Relaxed structures from a DFT study of Mg at the coincidence interface of Cu(111) with two sheets of graphene

They can include metastable forms and reference structures, such as a clean host or a free molecule. Learned potentials proposed many of the starting structures, and made any amorphous part.

A slab (C52Cu84Mg), relaxed in r2SCAN+rVV10 with the first 38 atoms held:
137
Lattice="7.5521 4.3602 0 -7.5521 4.3602 0 0 0 31.86" pbc="T T F"
C -0.976 0.972 9.832
C 1.734 1.643 9.83
C 3.09 1.979 9.83
C -0.589 2.314 9.825
C 0.766 2.649 9.824
C -2.912 2.985 9.829
C -1.557 3.321 9.824
C 3.477 3.32 9.829
C -5.236 3.655 9.83
C 4.833 3.656 9.832
C -3.881 3.991 9.83
C 1.154 3.991 9.818
C 2.509 4.326 9.824
C -6.204 4.662 9.83
C -1.17 4.662 9.818
C 0.186 4.997 9.815
C 5.22 4.997 9.832
C -3.493 5.333 9.83
C -2.138 5.668 9.824
C 2.897 5.668 9.825
C 4.252 6.003 9.832
C 0.573 6.339 9.818
C 1.929 6.674 9.824
C -1.75 7.01 9.825
C -0.395 7.345 9.824
C -0.008 8.686 9.829
Cu -1.072 1.363 13.087
Cu 1.446 1.365 13.088
Cu -4.851 3.544 13.088
Cu -2.331 3.541 13.09
Cu 0.188 3.544 13.093
Cu 2.705 3.545 13.09
Cu 5.219 3.543 13.087
Cu -3.59 5.722 13.088
Cu -1.074 5.722 13.093
Cu 1.443 5.726 13.093
Cu 3.962 5.725 13.087
Cu 0.183 7.905 13.09
Mg -0.826 1.124 2.854
C 0.284 1.291 6.48
C 1.64 1.627 6.471
C -2.04 1.962 6.477
C -0.684 2.298 6.479
C -4.364 2.633 6.464
C -3.008 2.969 6.468
C 2.027 2.968 6.465
C 3.382 3.304 6.464
C -5.332 3.639 6.465
C -0.297 3.639 6.469
C 1.059 3.975 6.464
C 6.093 3.974 6.475
C -2.621 4.31 6.464
C 7.449 4.31 6.478
C -1.265 4.646 6.464
C 3.769 4.645 6.466
C -4.944 4.981 6.466
C 5.125 4.981 6.475
C -3.589 5.316 6.462
C 1.446 5.316 6.46
C 2.801 5.652 6.463
C -0.878 5.987 6.463
C 0.478 6.322 6.463
C -3.202 6.658 6.463
C -1.846 6.993 6.466
C 0.865 7.664 6.468
Cu 0.185 0.637 15.126
Cu -3.592 2.817 15.126
Cu -1.074 2.816 15.127
Cu 1.445 2.817 15.127
Cu 3.962 2.816 15.126
Cu -4.85 4.997 15.126
Cu -2.333 4.996 15.127
Cu 0.185 4.997 15.129
Cu 2.703 4.997 15.127
Cu 5.22 4.997 15.124
Cu -1.074 7.177 15.127
Cu 1.443 7.178 15.127
Cu -2.328 2.093 17.176
Cu 0.19 2.093 17.177
Cu 2.708 2.093 17.177
Cu -6.104 4.274 17.177
Cu -3.587 4.273 17.177
Cu -1.069 4.273 17.178
Cu 1.449 4.273 17.178
Cu 3.966 4.273 17.176
Cu 6.483 4.274 17.176
Cu -2.327 6.453 17.177
Cu 0.19 6.454 17.178
Cu 2.707 6.453 17.177
Cu -1.07 1.366 19.233
Cu 1.448 1.366 19.234
Cu -4.846 3.546 19.234
Cu -2.328 3.546 19.234
Cu 0.189 3.546 19.234
Cu 2.707 3.546 19.234
Cu 5.224 3.546 19.233
Cu -3.587 5.726 19.234
Cu -1.07 5.726 19.234
Cu 1.448 5.726 19.234
Cu 3.965 5.726 19.233
Cu 0.189 7.906 19.234
Cu 0.189 0.639 21.291
Cu -3.587 2.819 21.291
Cu -1.07 2.819 21.291
Cu 1.448 2.819 21.291
Cu 3.965 2.819 21.291
Cu -4.846 4.999 21.291
Cu -2.328 4.999 21.291
Cu 0.189 4.999 21.291
Cu 2.706 4.999 21.291
Cu 5.224 4.999 21.291
Cu -1.07 7.18 21.291
Cu 1.448 7.179 21.291
Cu -2.324 2.095 23.342
Cu 0.194 2.095 23.342
Cu 2.711 2.095 23.342
Cu -6.1 4.276 23.342
Cu -3.582 4.275 23.342
Cu -1.065 4.275 23.343
Cu 1.453 4.276 23.342
Cu 3.97 4.275 23.342
Cu 6.487 4.276 23.342
Cu -2.324 6.456 23.342
Cu 0.194 6.456 23.342
Cu 2.711 6.456 23.342
Cu -1.066 1.368 25.381
Cu 1.452 1.368 25.381
Cu -4.842 3.548 25.381
Cu -2.324 3.548 25.381
Cu 0.193 3.548 25.381
Cu 2.71 3.548 25.381
Cu 5.228 3.548 25.381
Cu -3.583 5.728 25.381
Cu -1.066 5.728 25.381
Cu 1.452 5.728 25.381
Cu 3.969 5.728 25.381
Cu 0.193 7.908 25.381
